Relaxed structures from a DFT study of N on O's site in MgO (Fm-3m)

They can include metastable forms and reference structures, such as a clean host or a free molecule. Learned potentials proposed many of the starting structures, and made any amorphous part.

A periodic cell (Mg80NO79, charge +1, net moment 2 μB), relaxed in HSE06:
160
Lattice="4.2019 8.4039 -8.4039 8.4039 8.4039 4.2019 8.4039 -8.4039 4.2019" pbc="T T T"
Mg 4.199 6.287 -6.282
O 6.3 6.307 -6.308
Mg 6.304 8.403 -6.29
O 8.409 2.1 -4.206
Mg 10.505 2.097 -4.202
Mg 4.208 4.205 -4.2
O 6.308 4.206 -4.201
Mg 8.406 4.202 -4.204
O 10.51 4.197 -4.208
Mg 12.604 4.218 -4.199
O 4.206 6.303 -4.195
Mg 6.305 6.303 -4.201
O 8.405 6.303 -4.207
Mg 10.504 6.306 -4.206
O 12.603 6.305 -4.201
O 6.303 8.404 -4.202
Mg 8.405 8.406 -4.211
O 10.504 8.404 -4.208
O 8.399 10.506 -4.208
Mg 10.503 10.503 -4.206
O 12.606 10.502 -4.2
O 10.502 12.602 -4.202
Mg 12.603 12.586 -4.185
O 12.596 14.699 -4.194
Mg 12.576 -0.029 -4.085
Mg 6.309 0.002 -2.099
O 8.401 0.001 -2.098
Mg 10.487 -0.002 -2.08
O 12.601 -0.003 -2.079
O 2.109 2.11 -2.111
Mg 4.223 2.12 -2.103
O 6.31 2.107 -2.101
Mg 8.405 2.103 -2.1
O 10.509 2.099 -2.103
Mg 12.603 2.105 -2.086
O 14.696 2.094 -2.11
O 4.209 4.208 -2.098
Mg 6.308 4.208 -2.099
O 8.408 4.21 -2.095
Mg 10.505 4.203 -2.101
O 12.601 4.195 -2.107
Mg 14.701 4.197 -2.103
O 16.8 4.197 -2.104
O 6.313 6.311 -2.092
Mg 8.406 6.3 -2.116
O 10.5 6.306 -2.099
Mg 12.604 6.302 -2.101
O 14.699 6.298 -2.1
Mg 16.786 6.285 -2.098
Mg 6.301 8.406 -2.113
O 8.408 8.408 -2.123
Mg 10.522 8.407 -2.121
O 12.608 8.404 -2.103
Mg 14.7 8.403 -2.103
O 16.786 8.401 -2.098
Mg 8.406 10.522 -2.121
O 10.505 10.506 -2.105
Mg 12.609 10.506 -2.102
O 14.707 10.507 -2.102
Mg 16.794 10.51 -2.101
Mg 10.505 12.606 -2.101
O 12.607 12.604 -2.097
Mg 14.708 12.607 -2.101
Mg 8.434 8.434 -0.116
O 10.507 -4.197 0.001
Mg 6.303 -2.098 0
O 8.404 -2.097 -0.001
Mg 10.506 -2.098 0.004
O 2.064 0 -0.037
Mg 4.215 0.001 0.004
O 6.303 0.001 0
Mg 8.402 0.001 0.004
O 10.505 0.001 0.006
Mg 12.604 -0.001 0.01
Mg 2.099 2.101 -0.007
O 4.198 2.098 -0.005
Mg 6.306 2.1 0
O 8.406 2.1 0
Mg 10.505 2.099 0.005
O 12.604 2.102 0.005
Mg 14.704 2.102 0
Mg 4.202 4.203 0
O 6.309 4.206 0.005
Mg 8.405 4.187 -0.003
O 10.499 4.208 0.007
Mg 12.603 4.203 0.002
O 14.701 4.199 0
Mg 16.801 4.2 -0.001
Mg 6.304 6.304 0.007
O 8.405 6.339 0.037
Mg 10.504 6.308 0.001
O 12.6 6.305 0.005
Mg 14.703 6.299 0.001
O 16.802 6.301 0
Mg 18.894 6.289 0.014
O 10.513 8.414 -0.007
Mg 12.625 8.407 -0.016
O 14.706 8.404 0
Mg 16.788 8.402 0.016
O 18.9 8.395 0.008
Mg 10.519 10.52 -0.013
O 12.611 10.508 0
Mg 14.71 10.51 -0.001
Mg 6.298 -4.185 2.099
O 8.406 -4.178 2.097
Mg 10.522 -4.18 2.099
Mg 4.199 -2.1 2.098
O 6.299 -2.098 2.098
Mg 8.404 -2.09 2.1
O 10.509 -2.096 2.104
Mg 12.611 -2.098 2.105
O 4.191 0 2.091
Mg 6.303 0.001 2.099
O 8.404 0.001 2.101
Mg 10.504 0 2.103
O 12.616 0.001 2.112
Mg 4.196 2.099 2.097
O 6.298 2.097 2.099
Mg 8.403 2.091 2.103
O 10.508 2.099 2.104
Mg 12.608 2.101 2.105
O 14.709 2.098 2.106
Mg 6.285 4.181 2.103
O 8.401 4.179 2.105
Mg 10.509 4.186 2.103
O 12.599 4.208 2.104
Mg 14.705 4.202 2.101
O 16.806 4.205 2.098
Mg 8.375 6.185 2.13
O 6.295 6.295 2.111
O 10.469 6.338 2.101
Mg 12.619 6.299 2.102
O 14.706 6.301 2.102
Mg 16.804 6.303 2.102
O 18.907 6.303 2.105
N 8.404 8.404 2.101
Mg 10.622 8.433 2.072
O 12.627 8.408 2.098
O 8.402 -6.337 4.166
O 10.499 -4.205 4.198
Mg 10.502 -2.099 4.202
O 12.609 -2.096 4.208
Mg 8.405 0 4.198
O 10.504 0 4.202
Mg 12.592 0 4.199
O 14.743 0.001 4.239
Mg 10.504 2.099 4.203
O 12.613 2.096 4.209
Mg 14.712 2.102 4.203
O 16.817 2.11 4.195
O 10.503 4.205 4.198
Mg 12.605 4.203 4.202
O 14.708 4.2 4.206
Mg 16.81 4.223 4.186
Mg 10.499 6.303 4.201
O 12.598 6.309 4.196
Mg 14.589 -0.028 6.332
O 14.742 2.067 6.303
Mg 16.836 2.22 6.274
O 12.612 4.197 6.3

A periodic cell (Mg80NO79, net moment 1 μB), relaxed in HSE06:
160
Lattice="4.2019 8.4039 -8.4039 8.4039 8.4039 4.2019 8.4039 -8.4039 4.2019" pbc="T T T"
Mg 4.199 6.305 -6.303
O 6.299 6.307 -6.308
Mg 6.3 8.406 -6.303
Mg 8.401 10.503 -6.302
Mg 12.576 0.028 -4.168
O 8.401 2.102 -4.203
Mg 10.502 2.104 -4.198
O 12.605 2.129 -4.174
O 2.103 4.205 -4.204
Mg 4.204 4.205 -4.205
O 6.303 4.205 -4.206
Mg 8.403 4.202 -4.205
O 10.503 4.205 -4.203
Mg 12.606 4.211 -4.192
O 4.202 6.306 -4.203
Mg 6.302 6.305 -4.205
O 8.403 6.303 -4.206
Mg 10.505 6.303 -4.204
O 6.303 8.404 -4.202
Mg 8.404 8.403 -4.204
O 10.506 8.404 -4.205
O 8.404 10.503 -4.2
Mg 10.505 10.505 -4.202
O 10.503 12.603 -4.2
Mg 6.301 0.001 -2.099
O 8.395 0 -2.093
Mg 10.494 0.001 -2.092
O 12.601 0.004 -2.094
O 2.129 2.129 -2.101
Mg 4.21 2.112 -2.102
O 6.303 2.103 -2.102
Mg 8.402 2.101 -2.101
O 10.502 2.104 -2.095
Mg 12.604 2.111 -2.091
O 14.706 2.1 -2.097
O 4.209 4.21 -2.103
Mg 6.304 4.204 -2.103
O 8.403 4.197 -2.108
Mg 10.505 4.202 -2.101
O 12.606 4.208 -2.093
Mg 14.705 4.201 -2.098
O 16.8 4.195 -2.099
O 6.303 6.305 -2.104
Mg 8.405 6.294 -2.11
O 10.507 6.301 -2.107
Mg 12.607 6.304 -2.1
O 14.706 6.302 -2.099
Mg 16.799 6.293 -2.099
Mg 6.305 8.402 -2.101
O 8.408 8.4 -2.107
Mg 10.515 8.404 -2.11
O 12.614 8.405 -2.109
Mg 14.708 8.404 -2.103
O 16.802 8.4 -2.097
Mg 8.406 10.503 -2.1
O 10.507 10.507 -2.104
Mg 12.608 10.507 -2.104
O 14.708 10.507 -2.104
Mg 10.505 12.606 -2.101
O 12.606 12.61 -2.105
Mg 14.706 12.61 -2.106
Mg 6.302 -2.101 0.001
O 8.403 -2.101 0.002
Mg 10.505 -2.1 0
O 2.091 0.008 -0.009
Mg 4.201 0.002 -0.001
O 6.3 0 0.002
Mg 8.401 0 0.003
O 10.503 0.001 0.003
Mg 12.605 0.002 0.002
Mg 2.102 2.106 0.002
O 4.203 2.101 0.002
Mg 6.301 2.101 0
O 8.402 2.1 0.001
Mg 10.504 2.102 0.003
O 12.607 2.102 0.005
Mg 14.708 2.1 0.003
Mg 4.202 4.202 0
O 6.3 4.197 -0.002
Mg 8.403 4.194 -0.009
O 10.506 4.2 0.002
Mg 12.606 4.203 0.004
O 14.706 4.199 0.005
Mg 16.805 4.199 0.003
Mg 6.301 6.299 -0.002
O 8.404 6.276 -0.027
Mg 10.507 6.301 -0.004
O 12.608 6.302 0.002
Mg 14.706 6.3 0.003
O 16.801 6.299 0.005
Mg 18.903 6.301 0.003
Mg 8.433 8.377 -0.033
O 10.533 8.405 -0.028
Mg 12.615 8.406 -0.01
O 14.706 8.404 0
Mg 16.798 8.403 0.01
O 18.88 8.404 0.028
Mg 10.51 10.508 -0.003
O 12.612 10.51 -0.005
Mg 14.707 10.508 -0.003
Mg 6.304 -4.201 2.102
O 8.408 -4.195 2.104
Mg 10.515 -4.193 2.101
Mg 4.198 -2.1 2.097
O 6.302 -2.1 2.1
Mg 8.405 -2.099 2.101
O 10.507 -2.098 2.1
Mg 12.608 -2.099 2.1
O 4.198 0 2.099
Mg 6.301 0 2.101
O 8.404 0 2.101
Mg 10.506 0.001 2.102
O 12.609 0.001 2.103
O 6.301 2.099 2.102
Mg 8.403 2.1 2.101
O 10.505 2.101 2.103
Mg 12.609 2.101 2.105
O 14.71 2.097 2.107
Mg 6.292 4.194 2.101
O 8.399 4.196 2.098
Mg 10.504 4.202 2.1
O 12.605 4.203 2.104
Mg 14.707 4.199 2.106
O 16.807 4.199 2.105
O 6.275 6.276 2.102
Mg 8.375 6.27 2.074
O 10.497 6.311 2.094
Mg 12.606 6.304 2.101
O 14.705 6.302 2.104
Mg 16.805 6.301 2.104
O 18.906 6.302 2.104
N 8.404 8.404 2.101
Mg 10.539 8.433 2.072
O 12.611 8.408 2.098
O 10.507 -4.196 4.205
O 8.405 -2.099 4.201
Mg 10.506 -2.1 4.202
O 12.604 -2.1 4.201
Mg 8.407 0.001 4.2
O 10.507 0.001 4.201
Mg 12.606 -0.002 4.203
O 14.716 -0.007 4.211
O 8.404 2.102 4.2
Mg 10.505 2.102 4.201
O 12.609 2.099 4.205
Mg 14.718 2.09 4.214
O 16.815 2.094 4.21
Mg 8.401 4.202 4.2
O 10.502 4.206 4.198
Mg 12.605 4.202 4.202
O 14.709 4.199 4.206
Mg 16.81 4.202 4.204
O 8.396 6.311 4.195
Mg 10.493 6.315 4.19
O 12.602 6.306 4.199
Mg 14.672 -0.028 6.332
Mg 12.605 2.101 6.304
O 14.714 2.093 6.31
Mg 16.836 2.135 6.33
O 12.606 4.202 6.3

A periodic cell (Mg80NO79, charge -1), relaxed in HSE06:
160
Lattice="4.2019 8.4039 -8.4039 8.4039 8.4039 4.2019 8.4039 -8.4039 4.2019" pbc="T T T"
Mg 6.302 8.404 -6.352
O 8.406 4.197 -6.3
Mg 4.206 6.309 -6.309
O 6.302 6.269 -6.268
O 8.438 8.404 -6.267
O 8.405 2.101 -4.203
Mg 10.508 2.1 -4.203
O 12.571 2.135 -4.203
Mg 4.201 4.202 -4.202
O 6.304 4.195 -4.196
Mg 8.403 4.204 -4.203
O 10.498 4.209 -4.201
O 4.196 6.301 -4.196
Mg 6.302 6.305 -4.206
O 8.406 6.301 -4.195
Mg 10.503 6.304 -4.202
O 12.607 6.304 -4.2
O 6.301 8.404 -4.199
Mg 8.401 8.404 -4.205
O 10.513 8.404 -4.192
Mg 12.605 8.404 -4.2
O 8.406 10.508 -4.195
Mg 10.503 10.505 -4.202
O 12.607 10.504 -4.2
O 10.498 12.599 -4.201
O 12.571 14.673 -4.202
Mg 6.3 0 -2.099
O 8.403 0 -2.101
Mg 10.507 0 -2.103
O 12.57 0 -2.067
O 2.101 2.135 -2.136
Mg 4.196 2.096 -2.096
O 6.31 2.104 -2.104
Mg 8.403 2.102 -2.101
O 10.497 2.104 -2.098
Mg 12.61 2.096 -2.107
O 14.706 2.136 -2.067
O 4.205 4.208 -2.104
Mg 6.302 4.201 -2.101
O 8.403 4.202 -2.101
Mg 10.505 4.201 -2.102
O 12.602 4.208 -2.098
Mg 14.706 4.198 -2.103
O 16.81 4.208 -2.098
O 6.301 6.304 -2.103
Mg 8.403 6.303 -2.101
O 10.505 6.304 -2.1
Mg 12.606 6.302 -2.099
O 14.708 6.304 -2.103
Mg 6.302 8.404 -2.106
O 8.403 8.404 -2.101
Mg 10.505 8.404 -2.097
O 12.609 8.404 -2.101
Mg 14.708 8.404 -2.101
Mg 8.403 10.506 -2.101
O 10.505 10.505 -2.1
Mg 12.606 10.507 -2.099
O 14.708 10.504 -2.103
Mg 10.505 12.608 -2.102
O 12.602 12.6 -2.098
Mg 14.706 12.611 -2.102
O 10.503 -4.195 -0.007
Mg 6.298 -2.099 0
O 8.402 -2.1 0.001
Mg 10.504 -2.1 -0.002
Mg 0.048 0.001 0
N 2.1 0 0
Mg 4.153 0 0
O 6.305 0 0.001
Mg 8.399 0 0.001
O 10.494 0 0.008
Mg 12.606 0 -0.005
Mg 2.101 2.052 0
O 4.236 2.136 0
Mg 6.299 2.1 0
O 8.402 2.101 0.001
Mg 10.504 2.101 -0.002
O 12.6 2.104 0.006
Mg 14.706 2.1 -0.004
Mg 4.2 4.198 0
O 6.309 4.209 -0.002
Mg 8.404 4.204 0
O 10.503 4.195 -0.007
Mg 12.605 4.202 0
O 14.708 4.209 0.006
Mg 16.807 4.201 -0.001
Mg 6.304 6.304 -0.001
O 8.4 6.301 -0.008
Mg 10.505 6.305 0.003
O 12.61 6.301 -0.006
Mg 14.707 6.304 0.001
O 16.809 6.304 -0.001
Mg 18.912 6.305 -0.001
Mg 8.405 8.404 0.002
O 10.505 8.404 -0.004
Mg 12.605 8.404 0.004
O 14.717 8.404 -0.009
Mg 16.811 8.404 -0.001
O 18.905 8.404 -0.001
Mg 10.505 10.504 0.004
O 12.61 10.508 -0.006
Mg 14.707 10.505 0.001
Mg 6.302 -4.202 2.101
O 8.4 -4.196 2.098
Mg 10.504 -4.206 2.102
Mg 4.196 -2.095 2.096
O 6.308 -2.103 2.106
Mg 8.401 -2.102 2.101
O 10.502 -2.1 2.102
Mg 12.605 -2.102 2.099
Mg 6.298 0 2.1
O 8.403 0 2.105
Mg 10.502 0 2.1
O 12.601 0 2.1
Mg 4.196 2.096 2.096
O 6.308 2.104 2.106
Mg 8.401 2.103 2.101
O 10.502 2.1 2.102
Mg 12.605 2.103 2.099
O 14.705 2.101 2.099
Mg 6.302 4.202 2.101
O 8.4 4.197 2.097
Mg 10.504 4.207 2.102
O 12.608 4.197 2.098
Mg 14.706 4.204 2.101
O 16.807 4.202 2.101
O 6.296 6.301 2.096
Mg 8.409 6.309 2.106
O 10.505 6.269 2.066
Mg 12.6 6.309 2.106
O 14.714 6.301 2.098
Mg 16.807 6.303 2.101
O 18.901 6.301 2.104
O 8.369 8.404 2.065
Mg 10.504 8.404 2.15
O 12.641 8.404 2.066
Mg 8.405 -4.206 4.202
O 10.504 -4.199 4.202
Mg 10.504 -2.105 4.202
O 12.604 -2.1 4.199
O 10.504 0 4.202
Mg 12.606 0 4.199
O 14.698 0 4.191
Mg 10.504 2.106 4.202
O 12.604 2.1 4.199
Mg 14.708 2.101 4.201
O 16.804 2.104 4.194
Mg 8.405 4.207 4.202
O 10.504 4.2 4.202
Mg 12.604 4.207 4.201
O 14.713 4.195 4.2
Mg 16.808 4.201 4.202
O 12.64 6.269 4.202
Mg 10.504 6.353 4.202
Mg 12.607 -2.102 6.302
O 12.606 0 6.299
Mg 14.711 0 6.303
Mg 12.607 2.103 6.302
O 14.7 2.104 6.298
Mg 16.813 2.096 6.308

A periodic cell (Mg80NO79, charge +1, net moment 2 μB), relaxed in DD-r2SCAN (33.3% exact exchange):
160
Lattice="4.1658 8.3316 -8.3316 8.3316 8.3316 4.1658 8.3316 -8.3316 4.1658" pbc="T T T"
O 6.245 6.253 -6.253
Mg 4.163 6.232 -6.227
Mg 6.251 8.33 -6.236
O 8.337 2.081 -4.17
Mg 10.415 2.079 -4.166
Mg 4.171 4.168 -4.164
O 6.253 4.169 -4.165
Mg 8.333 4.166 -4.167
O 10.419 4.16 -4.172
Mg 12.496 4.18 -4.161
O 4.169 6.248 -4.159
Mg 6.251 6.249 -4.165
O 8.332 6.248 -4.17
Mg 10.414 6.251 -4.17
O 12.494 6.25 -4.165
O 6.248 8.332 -4.165
Mg 8.332 8.333 -4.176
O 10.413 8.331 -4.171
O 8.327 10.415 -4.172
Mg 10.413 10.412 -4.169
O 12.497 10.411 -4.164
O 10.412 12.493 -4.166
O 12.487 14.573 -4.159
Mg 12.494 12.476 -4.148
Mg 12.467 -0.029 -4.041
Mg 6.255 0.002 -2.08
O 8.329 0.001 -2.08
Mg 10.396 -0.003 -2.061
O 12.492 -0.004 -2.058
O 2.089 2.09 -2.092
Mg 4.187 2.102 -2.084
O 6.255 2.088 -2.083
Mg 8.333 2.084 -2.082
O 10.418 2.081 -2.085
Mg 12.494 2.087 -2.068
O 14.569 2.075 -2.091
O 4.173 4.172 -2.08
Mg 6.254 4.171 -2.081
O 8.335 4.173 -2.077
Mg 10.414 4.166 -2.082
O 12.492 4.159 -2.088
Mg 14.574 4.161 -2.084
O 16.655 4.16 -2.085
Mg 8.334 6.245 -2.096
Mg 12.495 6.247 -2.083
O 14.573 6.243 -2.082
Mg 16.641 6.23 -2.08
O 6.258 6.256 -2.073
O 10.409 6.251 -2.08
Mg 6.246 8.333 -2.094
O 8.336 8.336 -2.107
Mg 10.432 8.334 -2.104
O 12.499 8.331 -2.085
Mg 14.573 8.33 -2.085
O 16.639 8.328 -2.079
Mg 8.333 10.432 -2.103
O 10.415 10.415 -2.086
Mg 12.501 10.415 -2.083
O 14.58 10.417 -2.083
Mg 16.65 10.42 -2.083
Mg 10.414 12.497 -2.082
O 12.498 12.495 -2.079
Mg 14.581 12.498 -2.082
Mg 8.361 8.361 -0.124
O 10.416 -4.161 0.001
Mg 6.249 -2.08 0
O 8.331 -2.079 -0.001
Mg 10.415 -2.08 0.005
O 2.045 0 -0.037
Mg 4.178 0.001 0.005
O 6.248 0.001 0.001
Mg 8.329 0.001 0.004
O 10.414 0 0.006
Mg 12.496 -0.001 0.011
Mg 2.08 2.082 -0.006
O 4.161 2.079 -0.005
Mg 6.251 2.081 0
O 8.334 2.082 0
Mg 10.414 2.081 0.005
O 12.496 2.084 0.005
Mg 14.577 2.083 0
Mg 4.165 4.166 0.001
O 6.254 4.169 0.005
Mg 8.332 4.152 -0.003
O 10.409 4.172 0.007
Mg 12.495 4.166 0.002
O 14.574 4.163 0
Mg 16.656 4.164 -0.001
Mg 6.25 6.249 0.007
Mg 14.576 6.245 0.002
O 16.657 6.247 0
Mg 18.731 6.234 0.014
O 8.332 6.285 0.038
Mg 10.413 6.253 0.001
O 12.491 6.25 0.005
O 10.421 8.341 -0.006
Mg 12.516 8.334 -0.016
O 14.58 8.332 0.001
Mg 16.643 8.329 0.017
O 18.738 8.322 0.007
Mg 10.428 10.429 -0.013
O 12.502 10.417 0.001
Mg 14.583 10.419 -0.001
Mg 6.243 -4.151 2.082
O 8.334 -4.14 2.079
Mg 10.432 -4.144 2.081
Mg 4.163 -2.082 2.08
O 6.244 -2.08 2.08
Mg 8.331 -2.072 2.082
O 10.419 -2.078 2.086
Mg 12.503 -2.08 2.087
O 4.155 0 2.074
Mg 6.248 0 2.082
O 8.331 0 2.083
Mg 10.414 0 2.085
O 12.507 0.001 2.093
Mg 4.159 2.08 2.079
O 6.243 2.078 2.081
Mg 8.33 2.072 2.085
O 10.418 2.08 2.086
Mg 12.499 2.083 2.086
O 14.583 2.079 2.088
Mg 6.23 4.144 2.085
O 8.328 4.14 2.087
Mg 10.419 4.151 2.085
O 12.491 4.171 2.086
Mg 14.578 4.165 2.083
O 16.662 4.168 2.08
Mg 8.303 6.122 2.112
O 6.242 6.242 2.093
Mg 12.51 6.243 2.084
O 14.579 6.247 2.084
Mg 16.659 6.249 2.084
O 18.745 6.248 2.087
O 10.378 6.284 2.084
N 8.331 8.332 2.083
O 12.521 8.336 2.08
Mg 10.539 8.36 2.055
O 8.33 -6.285 4.129
Mg 16.665 4.187 4.149
O 10.408 -4.169 4.162
Mg 10.411 -2.081 4.167
O 12.501 -2.079 4.172
Mg 8.333 0 4.163
O 10.414 0 4.166
Mg 12.484 -0.001 4.162
O 14.617 0 4.204
Mg 10.413 2.08 4.167
O 12.504 2.078 4.173
Mg 14.585 2.083 4.168
O 16.672 2.09 4.16
O 10.412 4.168 4.162
Mg 12.497 4.166 4.166
O 14.582 4.163 4.17
Mg 10.408 6.249 4.165
O 12.489 6.254 4.16
O 14.616 2.048 6.249
Mg 16.691 2.209 6.22
O 12.502 4.161 6.246
Mg 14.455 -0.028 6.278

A periodic cell (Mg80NO79, net moment 1 μB), relaxed in DD-r2SCAN (33.3% exact exchange):
160
Lattice="4.1658 8.3316 -8.3316 8.3316 8.3316 4.1658 8.3316 -8.3316 4.1658" pbc="T T T"
O 6.245 6.252 -6.253
Mg 4.163 6.25 -6.249
Mg 6.246 8.334 -6.249
Mg 8.328 10.413 -6.247
O 8.328 2.084 -4.167
Mg 10.411 2.085 -4.161
O 2.084 4.169 -4.167
Mg 4.167 4.169 -4.168
O 6.249 4.169 -4.17
Mg 8.33 4.165 -4.169
O 10.413 4.168 -4.166
Mg 12.498 4.174 -4.156
O 8.33 6.248 -4.17
Mg 10.414 6.249 -4.168
O 4.165 6.251 -4.167
Mg 6.247 6.25 -4.168
O 6.248 8.332 -4.165
Mg 8.331 8.331 -4.168
O 10.415 8.331 -4.168
O 8.331 10.412 -4.164
Mg 10.414 10.414 -4.165
O 10.412 12.495 -4.163
Mg 12.468 0.027 -4.129
O 12.497 2.11 -4.138
Mg 6.247 0.001 -2.08
O 8.323 0 -2.075
Mg 10.403 0.001 -2.073
O 12.492 0.004 -2.075
O 2.11 2.11 -2.083
Mg 4.174 2.094 -2.084
O 6.249 2.084 -2.084
Mg 8.329 2.082 -2.083
O 10.411 2.085 -2.077
Mg 12.496 2.092 -2.073
O 14.579 2.082 -2.079
O 4.172 4.173 -2.084
Mg 6.249 4.168 -2.085
O 8.331 4.16 -2.09
Mg 10.414 4.166 -2.082
O 12.497 4.172 -2.075
Mg 14.579 4.164 -2.08
O 16.656 4.158 -2.081
O 6.248 6.25 -2.086
Mg 8.332 6.239 -2.092
O 10.417 6.247 -2.088
Mg 12.499 6.249 -2.082
O 14.579 6.248 -2.081
Mg 16.654 6.238 -2.081
Mg 6.25 8.33 -2.082
O 8.336 8.328 -2.089
Mg 10.425 8.331 -2.092
O 12.505 8.332 -2.09
Mg 14.581 8.331 -2.084
O 16.656 8.328 -2.079
Mg 8.334 10.413 -2.081
O 10.416 10.416 -2.085
Mg 12.499 10.417 -2.085
O 14.581 10.416 -2.085
Mg 16.663 10.414 -2.082
Mg 10.414 12.497 -2.082
O 12.497 12.501 -2.086
Mg 14.579 12.501 -2.087
Mg 6.247 -2.083 0.001
O 8.33 -2.083 0.002
Mg 10.414 -2.082 0.001
O 2.074 0.007 -0.008
Mg 4.164 0.002 0
O 6.246 0 0.002
Mg 8.328 0 0.003
O 10.413 0.001 0.004
Mg 12.497 0.001 0.003
Mg 2.084 2.087 0.003
O 4.166 2.083 0.002
Mg 6.247 2.082 0.001
O 8.33 2.081 0.001
Mg 10.414 2.083 0.003
O 12.498 2.084 0.005
Mg 14.581 2.082 0.004
Mg 4.165 4.166 0
O 6.246 4.161 -0.002
Mg 8.33 4.157 -0.009
O 10.415 4.164 0.002
Mg 12.498 4.167 0.004
O 14.579 4.163 0.005
Mg 16.66 4.163 0.003
Mg 6.246 6.244 -0.002
O 8.331 6.222 -0.027
Mg 10.416 6.247 -0.004
O 12.5 6.248 0.002
Mg 14.579 6.246 0.003
O 16.656 6.245 0.005
Mg 18.74 6.246 0.003
Mg 8.359 8.305 -0.036
O 10.442 8.332 -0.027
Mg 12.506 8.333 -0.009
O 14.58 8.332 0
Mg 16.653 8.33 0.01
O 18.718 8.331 0.028
Mg 10.42 10.417 -0.002
O 12.503 10.419 -0.004
Mg 14.581 10.417 -0.002
Mg 6.249 -4.166 2.084
O 8.335 -4.159 2.087
Mg 10.425 -4.157 2.083
Mg 4.162 -2.082 2.079
O 6.247 -2.083 2.082
Mg 8.332 -2.081 2.083
O 10.416 -2.08 2.083
Mg 12.499 -2.081 2.082
O 4.162 0 2.082
Mg 6.247 0 2.083
O 8.331 0 2.083
Mg 10.415 0.001 2.084
O 12.5 0.001 2.085
O 6.246 2.08 2.084
Mg 8.33 2.082 2.083
O 10.415 2.083 2.085
Mg 12.5 2.082 2.087
O 14.583 2.079 2.089
Mg 6.237 4.157 2.083
O 8.327 4.159 2.08
Mg 10.413 4.166 2.082
O 12.496 4.166 2.086
Mg 14.58 4.163 2.088
O 16.662 4.163 2.087
O 6.221 6.222 2.084
Mg 8.303 6.212 2.056
Mg 12.497 6.249 2.083
O 14.578 6.247 2.086
Mg 16.66 6.247 2.086
O 18.743 6.248 2.086
O 10.406 6.257 2.077
N 8.331 8.332 2.083
O 12.503 8.336 2.08
Mg 10.451 8.36 2.056
O 10.416 -4.161 4.169
O 8.332 -2.081 4.166
Mg 10.415 -2.082 4.166
O 12.496 -2.083 4.165
Mg 8.334 0 4.164
O 10.416 0 4.165
Mg 12.498 -0.002 4.167
O 14.588 -0.007 4.175
O 8.332 2.084 4.165
Mg 10.415 2.084 4.165
O 12.5 2.081 4.169
Mg 14.591 2.072 4.178
O 16.67 2.076 4.174
Mg 8.329 4.166 4.165
O 10.412 4.169 4.163
Mg 12.497 4.166 4.166
O 14.582 4.163 4.17
Mg 16.665 4.166 4.168
O 8.323 6.256 4.159
Mg 10.403 6.26 4.155
O 12.493 6.251 4.163
O 12.497 4.166 6.247
Mg 14.542 -0.028 6.277
O 14.588 2.075 6.256
Mg 16.69 2.12 6.276
